Relaxed surfaces of HfZr2O (Pnna)

Miller indices refer to the conventional cell with roughly a = 5.7 Å, b = 5.2 Å, c = 9.8 Å. A slab's termination, or an adsorbate's site, needn't be the most stable one. Unless it was free, the lattice is the bulk crystal's, which may come from another functional.

A (010) slab with H added as an adsorbate (HHf16O16Zr32), relaxed in r2SCAN with the first 34 atoms held:
65
Lattice="5.6519 9.7575 0 -5.6519 9.7575 0 0 0 25.3265" pbc="T T F"
O 1.481 4.056 6.612
O 1.481 13.814 6.612
Zr -3.273 5.696 7.545
Zr 2.379 5.696 7.545
Zr -3.254 8.959 7.534
Zr 2.398 8.959 7.534
Hf -3.381 12.199 7.516
Hf 2.271 12.199 7.516
Zr -0.443 0.771 7.623
Zr -0.377 4.058 7.566
Hf -0.514 7.333 7.622
Zr -0.443 10.529 7.623
Zr -0.377 13.815 7.566
Hf -0.514 17.09 7.622
O -1.463 8.945 8.882
O 4.189 8.945 8.882
O -4.24 10.56 8.882
O 1.412 10.56 8.882
Hf 0.568 2.463 10.091
Zr 0.458 5.693 10.077
Hf -2.284 7.307 10.117
Hf 3.368 7.307 10.117
Zr 0.437 8.951 10.113
Zr -2.389 10.585 10.126
Zr 3.263 10.585 10.126
Hf 0.568 12.221 10.091
Zr -2.38 13.837 10.067
Zr 3.272 13.837 10.067
Zr 0.458 15.451 10.077
Zr 0.437 18.708 10.113
O 1.406 4.081 11.409
O -1.406 5.677 11.417
O 1.406 13.838 11.409
O -1.406 15.434 11.417
Zr -0.43 0.816 12.715
Zr -0.465 4.069 12.738
Hf -0.562 7.296 12.733
Zr -3.251 8.943 12.706
Zr 2.396 8.924 12.696
Zr -0.418 10.56 12.707
Hf -3.369 12.214 12.7
Hf 2.29 12.213 12.708
Hf -0.574 17.044 12.735
Zr -3.277 5.686 12.762
Zr 2.38 5.677 12.755
Zr -0.462 13.813 12.75
O -1.397 8.951 13.945
O 4.234 8.961 13.941
O 1.485 10.565 13.942
O -4.185 10.582 13.97
Hf 0.504 2.432 15.198
Zr 0.378 5.691 15.25
Zr 0.452 8.996 15.219
Hf 0.522 12.172 15.2
Zr 0.442 18.702 15.167
Hf -2.261 7.318 15.308
Hf 3.373 7.303 15.314
Zr -2.36 10.57 15.262
Zr 3.262 10.557 15.311
Zr -2.394 13.789 15.339
Zr 3.275 13.814 15.291
Zr 0.371 15.446 15.265
O -1.477 5.701 16.212
H -3.375 12.103 16.232
O -1.488 15.447 16.22

A (010) slab with H added as an adsorbate (HHf16O16Zr32), relaxed in r2SCAN with the first 34 atoms held:
65
Lattice="5.6519 9.7575 0 -5.6519 9.7575 0 0 0 25.3265" pbc="T T F"
O 1.481 4.056 6.612
O 1.481 13.814 6.612
Zr -3.273 5.696 7.545
Zr 2.379 5.696 7.545
Zr -3.254 8.959 7.534
Zr 2.398 8.959 7.534
Hf -3.381 12.199 7.516
Hf 2.271 12.199 7.516
Zr -0.443 0.771 7.623
Zr -0.377 4.058 7.566
Hf -0.514 7.333 7.622
Zr -0.443 10.529 7.623
Zr -0.377 13.815 7.566
Hf -0.514 17.09 7.622
O -1.463 8.945 8.882
O 4.189 8.945 8.882
O -4.24 10.56 8.882
O 1.412 10.56 8.882
Hf 0.568 2.463 10.091
Zr 0.458 5.693 10.077
Hf -2.284 7.307 10.117
Hf 3.368 7.307 10.117
Zr 0.437 8.951 10.113
Zr -2.389 10.585 10.126
Zr 3.263 10.585 10.126
Hf 0.568 12.221 10.091
Zr -2.38 13.837 10.067
Zr 3.272 13.837 10.067
Zr 0.458 15.451 10.077
Zr 0.437 18.708 10.113
O 1.406 4.081 11.409
O -1.406 5.677 11.417
O 1.406 13.838 11.409
O -1.406 15.434 11.417
Zr -0.429 0.811 12.716
Zr -0.462 4.067 12.744
Hf -0.571 7.292 12.743
Zr -3.25 8.94 12.666
Zr 2.395 8.933 12.693
Zr -0.429 10.564 12.719
Hf -3.362 12.221 12.71
Hf 2.29 12.214 12.709
Hf -0.575 17.048 12.733
Zr -3.276 5.684 12.766
Zr 2.377 5.685 12.755
Zr -0.465 13.813 12.757
O 4.234 8.959 13.937
O 1.484 10.577 13.949
O -1.429 8.945 13.962
O -4.176 10.566 13.951
Hf 0.518 2.45 15.197
Zr -5.179 8.958 15.163
Zr 0.466 8.981 15.185
Zr -2.354 10.61 15.233
Hf 0.533 12.189 15.218
Zr 0.381 5.699 15.265
Hf -2.276 7.312 15.335
Hf 3.393 7.332 15.315
Zr 3.275 10.549 15.305
Zr -2.387 13.85 15.297
Zr 3.284 13.819 15.284
Zr 0.381 15.452 15.27
H -3.277 8.977 16.112
O -1.476 5.7 16.22
O -1.468 15.478 16.231

A (010) slab with H added as an adsorbate (HHf16O16Zr32), relaxed in r2SCAN with the first 34 atoms held:
65
Lattice="5.6519 9.7575 0 -5.6519 9.7575 0 0 0 25.3265" pbc="T T F"
O 1.481 4.056 6.612
O 1.481 13.814 6.612
Zr -3.273 5.696 7.545
Zr 2.379 5.696 7.545
Zr -3.254 8.959 7.534
Zr 2.398 8.959 7.534
Hf -3.381 12.199 7.516
Hf 2.271 12.199 7.516
Zr -0.443 0.771 7.623
Zr -0.377 4.058 7.566
Hf -0.514 7.333 7.622
Zr -0.443 10.529 7.623
Zr -0.377 13.815 7.566
Hf -0.514 17.09 7.622
O -1.463 8.945 8.882
O 4.189 8.945 8.882
O -4.24 10.56 8.882
O 1.412 10.56 8.882
Hf 0.568 2.463 10.091
Zr 0.458 5.693 10.077
Hf -2.284 7.307 10.117
Hf 3.368 7.307 10.117
Zr 0.437 8.951 10.113
Zr -2.389 10.585 10.126
Zr 3.263 10.585 10.126
Hf 0.568 12.221 10.091
Zr -2.38 13.837 10.067
Zr 3.272 13.837 10.067
Zr 0.458 15.451 10.077
Zr 0.437 18.708 10.113
O 1.406 4.081 11.409
O -1.406 5.677 11.417
O 1.406 13.838 11.409
O -1.406 15.434 11.417
Zr -0.437 0.805 12.719
Zr -0.46 4.059 12.744
Hf -0.563 7.293 12.75
Zr -3.267 8.924 12.7
Zr 2.382 8.921 12.691
Zr -0.444 10.573 12.711
Hf -3.366 12.21 12.713
Hf 2.281 12.207 12.709
Zr -0.457 13.826 12.744
Hf -0.577 17.053 12.735
Zr -3.275 5.679 12.76
Zr 2.385 5.67 12.753
O -1.412 8.96 13.927
O 4.222 8.956 13.943
O 1.46 10.562 13.946
O -4.187 10.575 13.952
Hf 0.519 2.429 15.216
Zr 0.398 5.678 15.242
Zr 0.438 9.04 15.231
Hf 0.517 12.213 15.193
Zr 0.437 18.728 15.182
Hf -2.254 7.322 15.317
Hf 3.372 7.314 15.315
Zr -2.408 10.542 15.285
Zr 3.247 10.549 15.298
Zr -2.381 13.818 15.284
Zr 3.274 13.832 15.284
Zr 0.381 15.46 15.273
O -1.452 5.705 16.211
O -1.48 15.463 16.221
H -1.387 8.946 16.378
